Relaxed surfaces of CsPd4Bi12 (Im-3)

Miller indices refer to the conventional cell with roughly a = 9.9 Å. A slab's termination, or an adsorbate's site, needn't be the most stable one. Unless it was free, the lattice is the bulk crystal's, which may come from another functional.

A (100) slab (24 Bi, 2 Cs and 8 Pd atoms), relaxed in RPBE with the first 17 atoms held:
34
Lattice="10.1771 0 0 0 10.1771 0 0 0 24.9884" pbc="T T F"
Bi 0 1.595 6.927
Bi 0 8.582 6.927
Bi 1.538 5.089 7.143
Bi 8.639 5.089 7.143
Pd 2.443 2.525 8.012
Pd 7.735 2.525 8.012
Pd 2.443 7.652 8.012
Pd 7.735 7.652 8.012
Bi 3.504 0 8.712
Bi 6.673 0 8.712
Bi 5.089 3.472 8.795
Bi 5.089 6.705 8.795
Cs 0 0 10.46
Bi 1.641 3.52 10.46
Bi 8.536 3.52 10.46
Bi 1.641 6.657 10.46
Bi 8.536 6.657 10.46
Bi 3.507 0 12.031
Bi 6.67 0 12.031
Bi 5.089 3.468 11.966
Bi 5.089 6.709 11.966
Pd 2.534 2.491 12.932
Pd 7.643 2.491 12.932
Pd 2.534 7.687 12.932
Pd 7.643 7.687 12.932
Bi 1.528 5.089 13.656
Bi 8.649 5.089 13.656
Bi 0 1.576 14.108
Bi 0 8.601 14.108
Bi 3.474 1.522 15.38
Bi 6.703 1.522 15.38
Bi 3.474 8.655 15.38
Bi 6.703 8.655 15.38
Cs 5.089 5.089 16.01

A (100) slab with H added as an adsorbate (24 Bi, 2 Cs, 1 H and 8 Pd atoms), relaxed in RPBE with the first 17 atoms held:
35
Lattice="10.1771 0 0 0 10.1771 0 0 0 24.9884" pbc="T T F"
Cs 5.089 5.089 6.484
Bi 3.475 1.522 7.058
Bi 6.702 1.522 7.058
Bi 3.475 8.656 7.058
Bi 6.702 8.656 7.058
Bi 0 1.571 8.356
Bi 0 8.606 8.356
Bi 1.522 5.089 8.797
Bi 8.655 5.089 8.797
Pd 2.544 2.544 9.484
Pd 7.633 2.544 9.484
Pd 2.544 7.633 9.484
Pd 7.633 7.633 9.484
Bi 3.52 0 10.388
Bi 6.657 0 10.388
Bi 5.089 3.448 10.46
Bi 5.089 6.73 10.46
Bi 1.624 3.606 11.926
Bi 1.58 6.69 11.942
Bi 8.572 3.564 11.952
Bi 8.557 6.653 11.951
Cs 0.029 0.073 12.089
Bi 5.075 3.531 13.649
Bi 5.008 6.736 13.672
Bi 6.693 10.117 13.728
Bi 3.556 10.168 13.728
Pd 7.647 2.488 14.388
Pd 2.533 2.559 14.364
Pd 7.666 7.55 14.422
Pd 2.367 7.68 14.413
H 1.055 1.697 14.719
Bi 1.552 5.096 15.229
Bi 8.652 5.021 15.265
Bi 10.057 8.411 15.596
Bi 9.671 1.354 15.916

A (100) slab with H added as an adsorbate (24 Bi, 2 Cs, 1 H and 8 Pd atoms), relaxed in RPBE with the first 17 atoms held:
35
Lattice="10.1771 0 0 0 10.1771 0 0 0 24.9884" pbc="T T F"
Cs 5.089 5.089 6.484
Bi 3.475 1.522 7.058
Bi 6.702 1.522 7.058
Bi 3.475 8.656 7.058
Bi 6.702 8.656 7.058
Bi 0 1.571 8.356
Bi 0 8.606 8.356
Bi 1.522 5.089 8.797
Bi 8.655 5.089 8.797
Pd 2.544 2.544 9.484
Pd 7.633 2.544 9.484
Pd 2.544 7.633 9.484
Pd 7.633 7.633 9.484
Bi 3.52 0 10.388
Bi 6.657 0 10.388
Bi 5.089 3.448 10.46
Bi 5.089 6.73 10.46
Bi 1.605 6.616 11.936
Bi 8.576 6.645 11.944
Bi 1.596 3.519 11.951
Bi 8.56 3.565 11.98
Cs 10.168 10.175 11.956
Bi 5.083 3.47 13.689
Bi 5.094 6.67 13.663
Bi 3.468 10.172 13.749
Bi 6.65 0.062 13.757
Pd 2.42 2.523 14.414
Pd 7.755 2.549 14.444
Pd 2.463 7.62 14.379
Pd 7.748 7.7 14.433
Bi 1.555 5.081 15.286
Bi 8.658 5.104 15.297
Bi 0.005 1.587 15.522
Bi 0.067 8.552 15.53
H 7.16 8.782 15.518

A (100) slab with H added as an adsorbate (24 Bi, 2 Cs, 1 H and 8 Pd atoms), relaxed in RPBE with the first 17 atoms held:
35
Lattice="10.1771 0 0 0 10.1771 0 0 0 24.9884" pbc="T T F"
Cs 5.089 5.089 6.484
Bi 3.475 1.522 7.058
Bi 6.702 1.522 7.058
Bi 3.475 8.656 7.058
Bi 6.702 8.656 7.058
Bi 0 1.571 8.356
Bi 0 8.606 8.356
Bi 1.522 5.089 8.797
Bi 8.655 5.089 8.797
Pd 2.544 2.544 9.484
Pd 7.633 2.544 9.484
Pd 2.544 7.633 9.484
Pd 7.633 7.633 9.484
Bi 3.52 0 10.388
Bi 6.657 0 10.388
Bi 5.089 3.448 10.46
Bi 5.089 6.73 10.46
Bi 1.603 3.525 11.931
Bi 8.574 3.525 11.931
Bi 1.616 6.611 11.938
Bi 8.561 6.611 11.938
Cs 0 10.173 11.987
Bi 3.509 0.007 13.74
Bi 6.668 0.007 13.74
Bi 5.089 3.448 13.669
Bi 5.089 6.678 13.676
Pd 2.428 2.54 14.389
Pd 7.749 2.54 14.389
Pd 2.485 7.629 14.409
Pd 7.692 7.629 14.409
Bi 1.538 5.093 15.285
Bi 8.639 5.093 15.285
Bi 0 8.691 15.351
Bi 0 1.77 15.581
H 0 8.361 17.139

A (100) slab (24 Bi, 2 Cs and 8 Pd atoms), relaxed in RPBE with the first 17 atoms held:
34
Lattice="10.1771 0 0 0 10.1771 0 0 0 24.9884" pbc="T T F"
Cs 5.089 5.089 6.484
Bi 3.475 1.522 7.058
Bi 6.702 1.522 7.058
Bi 3.475 8.656 7.058
Bi 6.702 8.656 7.058
Bi 0 1.571 8.356
Bi 0 8.606 8.356
Bi 1.522 5.089 8.797
Bi 8.655 5.089 8.797
Pd 2.544 2.544 9.484
Pd 7.633 2.544 9.484
Pd 2.544 7.633 9.484
Pd 7.633 7.633 9.484
Bi 3.52 0 10.388
Bi 6.657 0 10.388
Bi 5.089 3.448 10.46
Bi 5.089 6.73 10.46
Cs 0.002 0.012 11.945
Bi 1.617 3.542 11.949
Bi 1.61 6.633 11.943
Bi 8.568 3.548 11.952
Bi 8.57 6.641 11.951
Bi 6.691 0.003 13.75
Bi 5.081 3.485 13.674
Bi 5.085 6.695 13.679
Bi 3.502 10.175 13.74
Pd 2.428 2.527 14.414
Pd 7.743 2.535 14.41
Pd 2.438 7.641 14.401
Pd 7.739 7.642 14.41
Bi 1.55 5.082 15.279
Bi 8.655 5.093 15.272
Bi 10.165 1.592 15.511
Bi 0.001 8.58 15.479

A (100) slab with CO added as an adsorbate (24 Bi, 1 C, 2 Cs, 1 O and 8 Pd atoms), relaxed in RPBE with the first 17 atoms held:
36
Lattice="10.1771 0 0 0 10.1771 0 0 0 24.9884" pbc="T T F"
Cs 5.089 5.089 6.484
Bi 3.475 1.522 7.058
Bi 6.702 1.522 7.058
Bi 3.475 8.656 7.058
Bi 6.702 8.656 7.058
Bi 0 1.571 8.356
Bi 0 8.606 8.356
Bi 1.522 5.089 8.797
Bi 8.655 5.089 8.797
Pd 2.544 2.544 9.484
Pd 7.633 2.544 9.484
Pd 2.544 7.633 9.484
Pd 7.633 7.633 9.484
Bi 3.52 0 10.388
Bi 6.657 0 10.388
Bi 5.089 3.448 10.46
Bi 5.089 6.73 10.46
Bi 1.603 3.545 11.947
Bi 1.559 6.644 11.946
Cs 10.175 0.025 11.957
Bi 8.57 3.618 11.952
Bi 8.504 6.731 12.077
Bi 5.072 6.582 13.622
Bi 6.652 0.004 13.662
Bi 5.125 3.379 13.665
Bi 3.499 10.157 13.717
Pd 2.468 2.508 14.386
Pd 7.806 2.452 14.372
Pd 2.499 7.599 14.367
Pd 7.661 7.611 14.657
Bi 8.782 4.946 15.263
Bi 1.668 5.044 15.317
Bi 0.065 1.563 15.524
Bi 0.178 8.584 15.537
C 7.003 7.96 16.455
O 6.605 8.161 17.52

A (100) slab with CO added as an adsorbate (24 Bi, 1 C, 2 Cs, 1 O and 8 Pd atoms), relaxed in RPBE with the first 17 atoms held:
36
Lattice="10.1771 0 0 0 10.1771 0 0 0 24.9884" pbc="T T F"
Bi 0 1.595 6.927
Bi 0 8.582 6.927
Bi 1.538 5.089 7.143
Bi 8.639 5.089 7.143
Pd 2.443 2.525 8.012
Pd 7.735 2.525 8.012
Pd 2.443 7.652 8.012
Pd 7.735 7.652 8.012
Bi 3.504 0 8.712
Bi 6.673 0 8.712
Bi 5.089 3.472 8.795
Bi 5.089 6.705 8.795
Cs 0 0 10.46
Bi 1.641 3.52 10.46
Bi 8.536 3.52 10.46
Bi 1.641 6.657 10.46
Bi 8.536 6.657 10.46
Bi 3.51 0.001 12.002
Bi 6.667 0 12.003
Bi 5.089 3.478 11.959
Bi 5.089 6.7 11.959
Pd 2.539 2.479 12.947
Pd 7.638 2.479 12.947
Pd 2.539 7.7 12.947
Pd 7.639 7.7 12.948
Bi 1.527 5.089 13.598
Bi 8.651 5.089 13.596
Bi 0 1.562 14.126
Bi 0 8.617 14.126
Bi 3.475 1.519 15.404
Bi 6.7 1.519 15.404
Bi 3.475 8.66 15.403
Bi 6.7 8.66 15.404
Cs 5.082 5.09 16.056
C 2.08 5.105 18.235
O 1.069 5.1 18.761
